Relaxed structures from a DFT study of Si on Al's site in ScAl7N8 (Cm)

They can include metastable forms and reference structures, such as a clean host or a free molecule. Learned potentials proposed many of the starting structures, and made any amorphous part.

A periodic cell (Al27N32Sc4Si, atomic moments summing to 0.5 μB), relaxed in r2SCAN:
64
Lattice="-5.0116 6.3218 5.4805 5.0116 6.3218 -5.4805 -5.0257 6.3218 -5.484" pbc="T T T"
Al 0.021 11.039 -8.241
N -0.643 9.503 -7.411
N -0.558 12.682 -7.398
Al -2.53 9.495 -7.319
Al -2.483 12.655 -7.321
Al -2.56 15.817 -7.335
N -2.965 6.321 -5.481
N -3.039 9.498 -5.457
Sc -0.002 9.512 -5.473
N 2.083 9.476 -5.455
N -2.973 12.659 -5.496
Al -5.004 15.811 -5.473
N -3.049 15.809 -5.478
Sc -5.034 6.343 -5.443
Al 0.028 6.313 -5.441
N 1.997 6.347 -5.443
Al -4.984 9.492 -5.4
Al -2.479 7.895 -4.563
N -0.604 7.821 -4.506
Al 2.564 7.927 -4.49
N -5.606 10.992 -4.493
Al -2.459 11.108 -4.547
N -0.574 11.222 -4.534
Al -2.498 14.22 -4.521
N -5.602 14.327 -4.491
N -5.604 17.296 -4.509
N -5.549 8.002 -4.313
Al 0.013 11.114 -2.754
N -3.083 4.727 -2.724
Al 0.015 4.747 -2.745
N 1.925 4.76 -2.721
N -3.148 7.925 -2.748
Al 0.01 7.89 -2.749
N 1.904 7.899 -2.716
Al -4.991 11.074 -2.748
N -3.081 11.063 -2.725
N -3.1 14.247 -2.704
Al -5.001 14.253 -2.725
Si -4.958 7.953 -2.575
N -0.65 6.329 -1.963
N -5.687 9.481 -2.032
N -0.537 9.492 -1.851
N -0.63 12.652 -1.899
Al -2.44 3.161 -1.806
N -0.524 3.159 -1.77
Al -2.523 6.321 -1.84
Al -2.449 9.5 -1.815
Al -7.469 12.649 -1.824
N -5.549 12.647 -1.817
Al -2.514 12.658 -1.826
Sc -5.003 9.378 -0.067
N -3.002 6.322 0.016
Sc -0.025 6.335 -0.018
Al -4.959 6.451 -0.021
N -2.912 9.506 0.006
Al -2.462 7.931 0.94
Al -7.465 11.07 0.935
Al -2.462 4.738 0.951
N -5.587 11.13 0.972
Al -2.468 11.059 0.95
N -5.654 7.819 1.062
N -3.091 4.771 2.755
Al -4.99 7.894 2.778
N -3.076 7.898 2.76

A periodic cell (Al27N32Sc4Si, atomic moments summing to 0.5 μB), relaxed in r2SCAN:
64
Lattice="-5.0116 6.3218 5.4805 5.0116 6.3218 -5.4805 -5.0257 6.3218 -5.484" pbc="T T T"
Al 0.027 11.041 -8.232
N -0.638 9.51 -7.415
N -0.506 12.721 -7.371
Al -2.523 9.477 -7.322
Al -2.463 12.649 -7.32
Al -2.54 15.763 -7.332
N 2.034 6.33 -5.462
Sc 0 9.433 -5.479
N -3.032 9.464 -5.458
N 2.086 9.464 -5.457
N -2.929 12.64 -5.496
Al -5 15.791 -5.479
N -3.043 15.798 -5.48
Al -4.976 9.489 -5.402
Sc -5.014 12.621 -5.438
Al -2.474 7.855 -4.558
Al -2.446 11.069 -4.555
N -0.602 7.744 -4.506
Al 2.545 7.902 -4.516
N -0.56 11.147 -4.535
Al -2.445 14.216 -4.544
N -5.596 14.316 -4.501
N -5.599 17.28 -4.504
N -5.566 7.966 -4.399
N -5.585 10.954 -4.412
N -3.038 11.045 -2.756
Al 0.028 11.07 -2.757
N -3.095 4.716 -2.699
Al 0.016 4.749 -2.69
N 1.939 4.755 -2.719
Si -4.994 7.895 -2.748
N -3.193 7.898 -2.723
Al 0.008 7.851 -2.747
N 1.905 7.866 -2.731
N -3.075 14.241 -2.729
Al -4.992 14.264 -2.742
Al -4.957 11.025 -2.592
N -5.659 9.303 -2.019
N -0.619 12.638 -1.963
N -0.646 6.321 -1.893
N -0.539 9.462 -1.855
Al -2.506 12.636 -1.853
N -5.585 12.709 -1.854
Al -2.432 3.147 -1.807
N -0.516 3.141 -1.766
Al -2.521 6.298 -1.815
Al -2.453 9.501 -1.818
Al -7.474 12.649 -1.83
Sc -4.991 9.591 -0.055
N -3.028 6.307 0.03
Al -4.972 6.35 0.039
N -2.91 9.459 0.006
Al -4.97 12.518 -0.026
N -8.001 12.622 -0.003
Sc -0.028 12.624 -0.021
Al -2.463 11.037 0.936
Al -2.442 4.713 0.97
N -5.586 7.837 0.972
Al -2.456 7.907 0.952
Al -7.504 11.064 0.96
N -5.653 11.151 1.082
Al -4.984 7.893 2.73
N -3.069 4.733 2.771
N -3.083 7.893 2.755

A periodic cell (Al27N32Sc4Si, charge -1), relaxed in r2SCAN:
64
Lattice="-5.0116 6.3218 5.4805 5.0116 6.3218 -5.4805 -5.0257 6.3218 -5.484" pbc="T T T"
Sc -0.024 12.583 -10.834
Al 0.014 11.01 -7.924
N -0.707 9.284 -7.455
N -0.589 12.907 -7.454
Al -2.537 9.416 -7.306
Al -2.467 12.641 -7.308
Al -2.541 15.755 -7.303
Sc -0.012 9.627 -5.556
Al 0.009 12.366 -5.565
N 2.096 9.432 -5.46
Al -5.004 9.472 -5.46
N -2.966 12.585 -5.481
N -2.967 6.282 -5.449
Al 0.015 6.303 -5.415
N 1.988 6.283 -5.409
N -3.074 9.452 -5.445
N -3.016 15.746 -5.442
Al -4.993 15.763 -5.359
N -0.611 7.806 -4.484
Al -2.465 7.872 -4.545
Al 2.513 7.894 -4.502
N -5.611 10.941 -4.472
Al -2.485 11.034 -4.486
Al -2.449 14.126 -4.519
N -5.599 14.24 -4.478
N -5.591 8.014 -4.41
N -5.597 17.238 -4.36
N -0.668 11.098 -4.267
Si -5.009 7.979 -2.765
N -3.051 4.68 -2.732
Al 0.007 4.721 -2.73
N 1.92 4.721 -2.681
N -3.201 7.914 -2.719
Al -0.009 7.875 -2.735
N 1.885 7.877 -2.71
Al -4.999 11.021 -2.716
N -3.113 11.016 -2.663
Al -4.989 14.138 -2.72
N -3.071 14.169 -2.704
Al 0.019 11.028 -2.614
N -0.668 6.298 -1.96
N -5.63 9.41 -1.973
Al -2.452 3.121 -1.81
N -0.528 3.106 -1.821
Al -2.552 6.261 -1.819
Al -2.457 9.465 -1.768
Al -7.472 12.604 -1.794
N -5.555 12.563 -1.787
Al -2.502 12.599 -1.785
N -0.619 12.606 -1.809
N -0.55 9.424 -1.723
N -2.983 6.297 0.037
Sc -0.029 6.283 -0.02
Sc -5.039 9.367 0.025
N -2.968 9.442 0.05
Al -2.48 4.695 0.953
N -5.587 7.669 0.977
Al -2.466 7.864 0.979
Al -7.475 11.03 0.962
Al -2.454 10.998 1.007
N -5.585 11.088 0.978
N -3.072 4.707 2.797
Al -5.003 7.795 2.752
N -3.109 7.821 2.776

A periodic cell (Al55N64Sc8Si, charge +1), relaxed in r2SCAN:
128
Lattice="-10.0372 -6.3218 -0.0035 10.0372 -6.3218 0.0035 0.0141 -6.3218 10.9645" pbc="T T T"
N -2.936 -9.492 0.004
Al 0.034 -9.47 0.035
N 1.974 -9.485 0.019
Al -4.994 -6.319 0.027
N -3.039 -6.32 0.018
N 2.061 -6.324 0.001
Al 5.052 -6.318 0.027
N 7.019 -6.314 0.022
N -2.958 -3.162 0
Al 0.034 -3.165 0.024
N 1.985 -3.159 0.016
Al 2.536 -11.079 0.926
Al -7.485 -7.889 0.937
Al -2.474 -7.913 0.943
Al 2.556 -7.884 0.943
Al 7.565 -7.92 0.943
Al 2.548 -4.755 0.943
Al -2.465 -4.726 0.945
Al -2.486 -11.049 0.958
N -0.59 -8.002 0.994
N -5.603 -7.809 0.985
N 4.439 -7.808 0.987
N -5.629 -4.835 0.998
N 4.433 -4.832 0.985
N -0.584 -4.648 0.99
N -0.586 -1.67 0.977
N -0.555 -10.973 1.092
Si 0.031 -11.035 2.741
Al -4.994 -7.879 2.745
Al 0.039 -7.922 2.735
Al 5.046 -7.882 2.748
Al -4.981 -4.758 2.744
Al 5.03 -4.756 2.747
Al 0.032 -4.72 2.748
Al 0.037 -1.597 2.723
N -3.097 -11.073 2.752
N 1.823 -11.045 2.753
N -8.106 -7.91 2.75
N -3.073 -7.892 2.761
N 1.936 -7.92 2.756
N 6.964 -7.881 2.76
N -3.077 -4.754 2.758
N 1.94 -4.726 2.759
N -0.595 -9.577 3.495
N -5.669 -6.309 3.534
N 4.391 -6.323 3.548
N -0.624 -3.139 3.542
Al 2.495 -12.655 3.647
Al -2.461 -12.626 3.645
N -0.501 -12.535 3.596
Al -2.53 -9.495 3.633
Al 7.529 -9.478 3.645
Al 2.507 -6.318 3.646
Al -7.458 -9.481 3.657
N -5.54 -9.476 3.66
Al 2.573 -9.466 3.668
N 4.482 -9.49 3.657
Al -2.437 -6.321 3.66
N -0.519 -6.34 3.664
N -2.931 -12.639 5.467
Al 0.044 -12.621 5.52
N 1.981 -12.638 5.492
Sc 5.012 -12.639 5.477
N -7.967 -9.48 5.478
Al -4.979 -9.477 5.507
N -3.011 -9.48 5.487
Sc -0.009 -9.481 5.483
N 2.057 -9.482 5.48
Al 5.053 -9.483 5.513
N 7.006 -9.481 5.496
Sc 10.039 -9.48 5.483
N -2.953 -6.319 5.478
Al 0.042 -6.321 5.515
N 1.991 -6.32 5.5
Sc 5.021 -6.321 5.481
Al -2.462 -14.208 6.42
Al 2.559 -14.239 6.428
Al -2.461 -11.075 6.429
Al 7.573 -11.075 6.428
Al -7.473 -11.046 6.422
Al 2.556 -11.045 6.432
Al -2.464 -7.881 6.427
Al 2.558 -7.913 6.43
N -0.575 -14.118 6.454
N -0.574 -11.144 6.473
N -5.588 -10.966 6.466
N 4.436 -10.969 6.471
N -5.594 -7.99 6.467
N 4.441 -7.994 6.469
N -0.578 -7.811 6.469
N -0.579 -4.833 6.468
Al -4.979 -14.242 8.228
N -3.067 -14.241 8.234
Al 0.038 -14.203 8.227
N 1.945 -14.21 8.237
N -8.09 -11.078 8.232
Al 0.041 -11.081 8.238
N 1.948 -11.078 8.239
Al -4.981 -11.042 8.229
N -3.072 -11.048 8.235
Al 5.056 -11.043 8.231
N 6.965 -11.048 8.239
Al -4.981 -7.919 8.229
N -3.071 -7.916 8.236
Al 0.039 -7.888 8.232
N 1.946 -7.887 8.238
Al 0.042 -4.763 8.225
N -0.623 -12.645 9.027
N -5.641 -9.481 9.027
N 4.401 -9.481 9.03
N -0.619 -6.321 9.029
Al -2.429 -15.809 9.137
Al 2.514 -15.804 9.118
Al -7.448 -12.644 9.131
N -5.533 -12.642 9.143
Al -2.508 -12.644 9.121
Al 2.59 -12.644 9.141
N 4.509 -12.642 9.147
Al 7.531 -12.642 9.12
Al -2.432 -9.482 9.138
N -0.515 -9.484 9.146
Al 2.517 -9.482 9.124
N -0.509 -15.814 9.156
Sc 5.021 -15.808 10.964
N -7.977 -12.644 10.958
Sc 0.005 -12.644 10.962
Sc 10.032 -12.646 10.963
Sc 5.03 -9.482 10.961

A periodic cell (Al27N32Sc4Si, charge +1), relaxed in HSE06:
64
Lattice="-5.0116 6.3218 5.4805 5.0116 6.3218 -5.4805 -5.0257 6.3218 -5.484" pbc="T T T"
Al 0.027 11.049 -8.237
N -0.63 9.505 -7.408
N -0.507 12.753 -7.371
Al -2.522 9.487 -7.322
Al -2.464 12.66 -7.319
Al -2.53 15.791 -7.333
N 1.995 6.331 -5.459
N -3.043 9.483 -5.461
Sc 0.001 9.48 -5.48
N 2.075 9.472 -5.472
N -2.948 12.648 -5.495
Al -4.989 15.801 -5.465
N -3.022 15.807 -5.479
Al 0.029 6.324 -5.445
Al -4.986 9.493 -5.443
Al -2.487 7.886 -4.556
N -0.611 7.815 -4.491
Al 2.541 7.915 -4.52
N -5.604 10.977 -4.495
Al -2.464 11.082 -4.546
N -0.576 11.163 -4.521
Al -2.47 14.213 -4.536
N -5.599 14.312 -4.499
N -5.602 17.298 -4.511
N -5.571 7.987 -4.393
N -3.084 4.726 -2.724
Al 0.023 4.762 -2.724
N 1.943 4.765 -2.72
Si -4.986 7.93 -2.744
N -3.192 7.917 -2.727
Al 0.018 7.883 -2.737
N 1.922 7.891 -2.726
Al -4.983 11.042 -2.746
N -3.08 11.05 -2.731
Al 0.027 11.082 -2.745
Al -4.994 14.246 -2.731
N -3.084 14.239 -2.727
N -5.608 9.387 -1.985
N -0.648 6.331 -1.932
N -0.624 12.642 -1.932
Al -2.439 3.155 -1.822
N -0.519 3.153 -1.803
Al -2.527 6.309 -1.834
Al -2.452 9.499 -1.818
N -0.542 9.478 -1.835
Al -7.461 12.64 -1.826
N -5.541 12.625 -1.816
Al -2.514 12.648 -1.845
Al -4.976 6.347 0.031
N -3.034 6.325 0.015
Sc 0.001 6.325 -0.002
Sc -5.026 9.482 0.001
N -2.966 9.483 0.001
N -7.99 12.64 -0.001
Sc -0.012 12.64 -0.004
Al -2.464 4.728 0.944
Al -2.46 7.92 0.948
Al -2.466 11.049 0.944
Al -7.483 11.079 0.943
N -5.593 7.828 0.988
N -5.594 11.147 0.987
N -3.065 4.744 2.759
Al -4.975 7.884 2.751
N -3.065 7.889 2.76

A periodic cell (Al27N32Sc4Si, charge -1), relaxed in HSE06:
64
Lattice="-5.0116 6.3218 5.4805 5.0116 6.3218 -5.4805 -5.0257 6.3218 -5.484" pbc="T T T"
Al 0.008 11.003 -8.261
N -0.646 9.478 -7.408
N -0.613 12.564 -7.44
Al -2.534 9.49 -7.325
Al -2.496 12.632 -7.338
Al -2.566 15.829 -7.342
N -3.032 9.507 -5.462
Sc -0.007 9.537 -5.478
N 2.071 9.475 -5.452
N -2.987 12.664 -5.502
Al -5.007 15.808 -5.489
N -3.06 15.811 -5.48
Al 0.027 6.318 -5.441
N 1.998 6.35 -5.436
Sc -5.034 6.361 -5.402
Al -4.986 9.472 -5.367
Al -2.476 7.9 -4.567
Al -2.446 11.122 -4.55
N -0.592 7.841 -4.527
Al 2.596 7.935 -4.47
N -5.593 11.005 -4.504
N -0.564 11.243 -4.546
Al -2.501 14.222 -4.52
N -5.593 14.32 -4.501
N -5.603 17.283 -4.531
N -5.535 7.997 -4.284
Al 0 4.736 -2.757
N -3.104 7.915 -2.768
Al 0.003 7.889 -2.763
Al 0.003 11.139 -2.761
N -3.085 4.717 -2.726
N 1.9 4.738 -2.733
N 1.895 7.897 -2.711
Al -4.997 11.082 -2.75
N -3.078 11.067 -2.723
Al -5.006 14.246 -2.728
N -3.107 14.243 -2.698
Si -4.921 7.929 -2.342
N -0.635 6.323 -1.966
N -5.721 9.551 -2.023
Al -2.511 6.323 -1.851
N -0.532 9.497 -1.866
N -0.625 12.659 -1.863
Al -2.436 3.156 -1.8
N -0.524 3.16 -1.754
Al -2.444 9.484 -1.827
Al -7.472 12.651 -1.829
N -5.551 12.656 -1.819
Al -2.508 12.659 -1.815
Al -4.945 6.538 -0.102
Sc -5 9.358 -0.088
N -2.958 6.308 0.014
Sc -0.03 6.333 -0.028
N -2.909 9.509 -0.001
N -7.978 12.645 -0.006
Al -2.457 7.929 0.927
Al -7.461 11.069 0.93
Al -2.469 11.055 0.947
Al -2.456 4.732 0.956
N -5.591 11.133 0.96
N -5.668 7.841 1.092
N -3.107 4.783 2.751
Al -5 7.895 2.79
N -3.08 7.896 2.75

A periodic cell (Al27N32Sc4Si, net moment 1 μB), relaxed in HSE06:
64
Lattice="-5.0116 6.3218 5.4805 5.0116 6.3218 -5.4805 -5.0257 6.3218 -5.484" pbc="T T T"
Al 0.021 11.034 -8.244
N -0.633 9.495 -7.408
N -0.549 12.679 -7.396
Al -2.524 9.487 -7.327
Al -2.475 12.643 -7.326
Al -2.555 15.808 -7.343
N -3.034 9.49 -5.465
Sc 0.002 9.501 -5.479
N 2.081 9.467 -5.462
N -2.971 12.65 -5.5
Al -5.001 15.803 -5.474
N -3.044 15.801 -5.484
Sc -5.028 6.332 -5.446
Al 0.03 6.305 -5.446
N 2.002 6.336 -5.448
Al -4.98 9.483 -5.406
Al -2.477 7.886 -4.569
Al -2.454 11.098 -4.551
N -0.597 7.818 -4.514
Al 2.569 7.919 -4.495
N -5.597 10.99 -4.505
N -0.567 11.201 -4.538
Al -2.493 14.211 -4.525
N -5.595 14.312 -4.5
N -5.596 17.292 -4.515
N -5.544 7.986 -4.33
Al 0.014 4.74 -2.752
N -3.141 7.916 -2.754
Al 0.013 7.88 -2.755
Al -4.99 11.057 -2.753
Al 0.016 11.108 -2.756
N -3.081 4.72 -2.728
N 1.925 4.751 -2.726
N 1.91 7.887 -2.72
N -3.078 11.052 -2.728
Al -5.001 14.244 -2.73
N -3.097 14.238 -2.709
Si -4.951 7.942 -2.59
N -0.642 6.321 -1.958
N -5.678 9.464 -2.027
N -0.53 9.482 -1.854
N -0.623 12.644 -1.895
N -0.519 3.149 -1.777
Al -2.434 3.153 -1.813
Al -2.518 6.313 -1.844
Al -2.44 9.489 -1.819
Al -7.463 12.642 -1.832
N -5.542 12.634 -1.823
Al -2.51 12.648 -1.831
Sc -4.997 9.376 -0.068
N -3 6.312 0.012
Sc -0.016 6.327 -0.022
Al -4.958 6.433 -0.017
N -2.917 9.498 0.001
N -7.978 12.634 -0.009
Al -2.457 4.727 0.947
Al -2.457 7.923 0.935
Al -2.462 11.049 0.947
Al -7.461 11.063 0.93
N -5.581 11.116 0.961
N -5.644 7.818 1.05
N -3.087 4.762 2.75
Al -4.988 7.883 2.771
N -3.072 7.89 2.754

A periodic cell (Al27N32Sc4Si, charge -3), relaxed in HSE06:
64
Lattice="-5.0116 6.3218 5.4805 5.0116 6.3218 -5.4805 -5.0257 6.3218 -5.484" pbc="T T T"
Al -0.039 11.043 -8.238
N -0.608 9.296 -7.544
Al -2.443 9.528 -7.364
Al -2.37 12.54 -7.258
N -0.873 11.614 -6.706
Sc -0.123 9.733 -5.606
N -2.93 6.35 -5.461
Al 0.024 6.341 -5.478
N -2.996 9.539 -5.49
N 1.992 9.53 -5.484
Al -4.961 9.565 -5.473
Al -4.991 15.764 -5.459
N -3.024 15.8 -5.477
N 1.976 6.346 -5.45
N -3.039 12.701 -5.447
Sc -5.008 6.376 -5.164
Al -2.42 7.946 -4.579
N -0.543 7.899 -4.57
Al -2.383 11.162 -4.557
Al 2.536 7.974 -4.533
N -5.624 8.184 -4.475
N -5.612 11.05 -4.537
Al -2.472 14.211 -4.51
N -5.607 14.258 -4.541
N -5.667 17.198 -4.539
N -0.546 11.215 -4.249
N -3.083 4.709 -2.755
Al -0.012 4.742 -2.818
N 1.868 4.736 -2.777
Al 0.043 7.897 -2.799
N -3.077 7.994 -2.791
Al -4.966 11.075 -2.789
Al -4.96 14.138 -2.783
Si -4.977 7.802 -2.663
N 1.961 7.852 -2.709
N -3.057 11.089 -2.721
N -3.059 14.214 -2.703
Al 0.062 11.117 -2.576
N -0.682 6.332 -2.052
N -5.638 9.527 -2.089
Al -2.581 6.345 -1.894
Al -7.497 9.462 -1.87
Al -2.468 3.167 -1.811
N -0.543 3.199 -1.81
N -0.503 9.447 -1.804
Al -2.424 9.512 -1.845
N -5.542 12.607 -1.839
Al -7.454 12.659 -1.81
Al -2.446 12.652 -1.797
N -0.568 12.674 -1.719
Sc -5.037 9.288 -0.158
Sc -0.042 6.329 -0.11
N -3.017 6.325 -0.001
Al -5.041 6.381 0.009
N -2.971 9.462 -0.036
Al -2.487 4.748 0.949
Al -2.471 7.91 0.936
Al -2.506 11.031 0.917
Al -7.446 11.072 0.92
N -5.576 11.098 0.884
N -5.637 7.812 1.127
N -3.048 4.762 2.796
Al -4.986 7.88 2.842
N -3.078 7.89 2.76

A periodic cell (Al27N32Sc4Si, charge -2, net moment 1 μB), relaxed in HSE06:
64
Lattice="-5.0116 6.3218 5.4805 5.0116 6.3218 -5.4805 -5.0257 6.3218 -5.484" pbc="T T T"
Al -0.024 10.955 -8.218
N -0.623 9.276 -7.531
Al -2.464 9.511 -7.365
Al -2.356 12.536 -7.254
N -0.818 11.656 -6.732
Sc -0.123 9.712 -5.598
N -2.939 6.351 -5.466
Al 0.029 6.35 -5.475
N -3.001 9.536 -5.494
N 1.995 9.527 -5.486
Al -4.96 9.566 -5.486
N -3.017 15.804 -5.476
N 1.987 6.348 -5.449
Al -0.01 12.629 -5.398
N -3.027 12.691 -5.449
Al -4.988 15.771 -5.449
Sc -5.013 6.367 -5.244
Al -2.422 7.946 -4.581
N -0.546 7.896 -4.561
Al 2.524 7.973 -4.532
N -5.61 8.166 -4.48
N -5.611 11.041 -4.536
Al -2.405 11.148 -4.543
Al -2.473 14.208 -4.518
N -5.605 14.261 -4.54
N -5.649 17.226 -4.514
N -0.565 11.188 -4.243
N -3.095 4.716 -2.758
N 1.877 4.739 -2.769
Al -0.008 4.757 -2.804
Al 0.04 7.899 -2.789
N -3.098 8.008 -2.796
Al -4.968 11.076 -2.787
Al -4.958 14.128 -2.783
Si -4.99 7.907 -2.736
N 1.962 7.852 -2.706
N -3.065 11.088 -2.715
N -3.055 14.219 -2.71
Al 0.065 11.101 -2.578
N -5.623 9.513 -2.066
N -0.696 6.338 -2.041
Al -2.595 6.351 -1.891
Al -7.506 9.461 -1.866
Al -2.465 3.17 -1.815
N -0.543 3.195 -1.822
Al -2.424 9.518 -1.841
N -0.506 9.452 -1.79
N -5.541 12.6 -1.835
Al -7.453 12.656 -1.815
Al -2.456 12.653 -1.804
N -0.573 12.674 -1.751
Sc -0.033 6.331 -0.107
Sc -5.034 9.354 -0.106
N -3.036 6.331 0.002
N -2.97 9.471 -0.027
Al -2.482 4.745 0.946
Al -2.468 7.913 0.937
Al -2.499 11.039 0.928
Al -7.455 11.08 0.922
N -5.579 11.116 0.898
N -5.624 7.807 1.077
N -3.044 4.757 2.792
Al -4.987 7.881 2.814
N -3.085 7.884 2.754

A periodic cell (Al27N32Sc4Si, charge +1), relaxed in DD-RSH-CAM:
64
Lattice="-5.0116 6.3218 5.4805 5.0116 6.3218 -5.4805 -5.0257 6.3218 -5.484" pbc="T T T"
Al 0.026 11.047 -8.238
N -0.631 9.505 -7.408
N -0.507 12.753 -7.371
Al -2.521 9.487 -7.323
Al -2.463 12.66 -7.319
Al -2.53 15.791 -7.334
N 1.995 6.331 -5.459
N -3.042 9.483 -5.461
Sc 0.002 9.48 -5.48
N 2.076 9.472 -5.472
N -2.947 12.648 -5.495
Al -4.99 15.801 -5.463
N -3.022 15.807 -5.479
Al 0.028 6.324 -5.443
Al -4.987 9.493 -5.44
Al -2.485 7.885 -4.556
N -0.611 7.815 -4.491
Al 2.543 7.916 -4.52
N -5.605 10.977 -4.495
Al -2.462 11.083 -4.545
N -0.577 11.163 -4.521
Al -2.468 14.212 -4.536
N -5.6 14.313 -4.499
N -5.602 17.298 -4.511
N -5.571 7.987 -4.392
N -3.085 4.726 -2.724
Al 0.022 4.763 -2.726
N 1.942 4.765 -2.72
Si -4.987 7.931 -2.745
N -3.193 7.917 -2.728
Al 0.017 7.882 -2.738
N 1.921 7.891 -2.726
Al -4.984 11.041 -2.747
N -3.081 11.05 -2.731
Al 0.026 11.084 -2.746
Al -4.995 14.248 -2.733
N -3.085 14.239 -2.728
N -5.609 9.387 -1.986
N -0.649 6.331 -1.932
N -0.625 12.642 -1.933
Al -2.438 3.155 -1.822
N -0.52 3.153 -1.804
Al -2.527 6.309 -1.835
Al -2.452 9.499 -1.818
N -0.543 9.478 -1.835
Al -7.46 12.64 -1.826
N -5.541 12.625 -1.817
Al -2.514 12.648 -1.846
Al -4.977 6.347 0.033
N -3.034 6.325 0.015
Sc 0.002 6.325 -0.002
Sc -5.025 9.482 0.001
N -2.965 9.483 0.001
N -7.989 12.64 -0.001
Sc -0.011 12.64 -0.004
Al -2.462 4.727 0.945
Al -2.458 7.921 0.948
Al -2.464 11.048 0.945
Al -7.481 11.08 0.943
N -5.593 7.828 0.989
N -5.595 11.147 0.987
Al -4.976 7.882 2.75
N -3.066 4.744 2.759
N -3.066 7.889 2.76

A periodic cell (Al27N32Sc4Si, charge -1), relaxed in DD-RSH-CAM:
64
Lattice="-5.0116 6.3218 5.4805 5.0116 6.3218 -5.4805 -5.0257 6.3218 -5.484" pbc="T T T"
Al 0.008 11.004 -8.261
N -0.646 9.479 -7.41
N -0.611 12.569 -7.446
Al -2.534 9.491 -7.326
Al -2.492 12.63 -7.337
Al -2.563 15.83 -7.341
N -3.03 9.505 -5.463
Sc -0.006 9.536 -5.478
N 2.073 9.478 -5.45
N -2.989 12.666 -5.501
Al -5.01 15.809 -5.484
N -3.061 15.811 -5.479
Al 0.023 6.316 -5.441
N 1.996 6.345 -5.436
Sc -5.033 6.358 -5.403
Al -4.984 9.475 -5.366
Al -2.474 7.898 -4.567
Al -2.446 11.124 -4.552
N -0.591 7.838 -4.524
Al 2.594 7.934 -4.473
N -5.595 11.003 -4.502
N -0.568 11.242 -4.543
Al -2.5 14.222 -4.517
N -5.596 14.321 -4.499
N -5.603 17.282 -4.528
N -5.541 7.999 -4.291
Al 0.001 4.738 -2.758
N -3.098 7.916 -2.768
Al 0.008 7.89 -2.764
Al -4.997 11.079 -2.752
Al 0.004 11.138 -2.763
N -3.084 4.719 -2.728
N 1.899 4.739 -2.734
N 1.9 7.898 -2.712
N -3.078 11.068 -2.725
Al -5.006 14.247 -2.728
N -3.107 14.244 -2.697
Si -4.913 7.929 -2.347
N -0.634 6.325 -1.969
N -5.718 9.547 -2.025
N -0.534 9.494 -1.863
N -0.627 12.657 -1.866
Al -2.436 3.158 -1.799
N -0.527 3.16 -1.755
Al -2.509 6.323 -1.849
Al -2.443 9.488 -1.823
Al -7.471 12.649 -1.829
N -5.552 12.655 -1.822
Al -2.509 12.658 -1.816
Al -4.951 6.542 -0.1
Sc -5.001 9.352 -0.089
N -2.961 6.312 0.014
Sc -0.033 6.332 -0.027
N -2.912 9.508 0.002
N -7.978 12.646 -0.007
Al -2.457 7.929 0.93
Al -7.461 11.07 0.928
Al -2.466 11.052 0.946
Al -2.455 4.737 0.954
N -5.592 11.129 0.959
N -5.671 7.843 1.098
N -3.106 4.781 2.749
Al -5.002 7.894 2.792
N -3.081 7.896 2.754

A periodic cell (Al27N32Sc4Si, charge -2, net moment 1 μB), relaxed in DD-RSH-CAM:
64
Lattice="-5.0116 6.3218 5.4805 5.0116 6.3218 -5.4805 -5.0257 6.3218 -5.484" pbc="T T T"
Al -0.029 10.95 -8.212
N -0.626 9.273 -7.526
Al -2.465 9.51 -7.369
Al -2.358 12.529 -7.25
N -0.821 11.654 -6.729
Sc -0.121 9.71 -5.597
N 1.988 6.348 -5.45
N -2.938 6.352 -5.466
Al 0.029 6.351 -5.477
N -3.001 9.532 -5.495
N 1.998 9.529 -5.488
Al -4.962 9.563 -5.488
N -3.015 15.806 -5.475
Al -0.01 12.62 -5.394
N -3.025 12.686 -5.445
Al -4.988 15.777 -5.444
Sc -5.015 6.366 -5.256
Al -2.418 7.945 -4.579
N -0.545 7.895 -4.561
Al 2.528 7.974 -4.533
N -5.606 8.165 -4.482
N -5.607 11.037 -4.537
Al -2.403 11.145 -4.54
Al -2.471 14.206 -4.52
N -5.604 14.267 -4.539
N -5.647 17.231 -4.51
N -0.565 11.182 -4.243
N -3.099 4.718 -2.754
N 1.871 4.735 -2.77
Al -0.011 4.761 -2.807
Al 0.037 7.897 -2.789
N -3.1 8.014 -2.798
Al -4.97 11.08 -2.787
Al -4.963 14.132 -2.782
N 1.96 7.85 -2.708
Si -4.991 7.913 -2.739
N -3.068 11.087 -2.712
N -3.06 14.221 -2.715
Al 0.063 11.101 -2.581
N -5.619 9.517 -2.065
N -0.696 6.339 -2.034
Al -2.596 6.355 -1.893
Al -7.502 9.457 -1.867
Al -2.462 3.169 -1.817
N -0.542 3.197 -1.826
Al -2.417 9.519 -1.841
N -0.501 9.452 -1.787
N -5.545 12.603 -1.836
Al -7.455 12.654 -1.817
Al -2.46 12.657 -1.807
N -0.577 12.673 -1.758
Sc -0.03 6.333 -0.098
Sc -5.033 9.358 -0.103
N -3.032 6.33 0.003
N -2.967 9.474 -0.028
Al -2.477 4.743 0.948
Al -2.465 7.915 0.937
Al -2.495 11.039 0.93
Al -7.454 11.083 0.926
N -5.581 11.119 0.897
N -5.624 7.805 1.072
N -3.046 4.751 2.793
Al -4.991 7.88 2.809
N -3.089 7.882 2.752
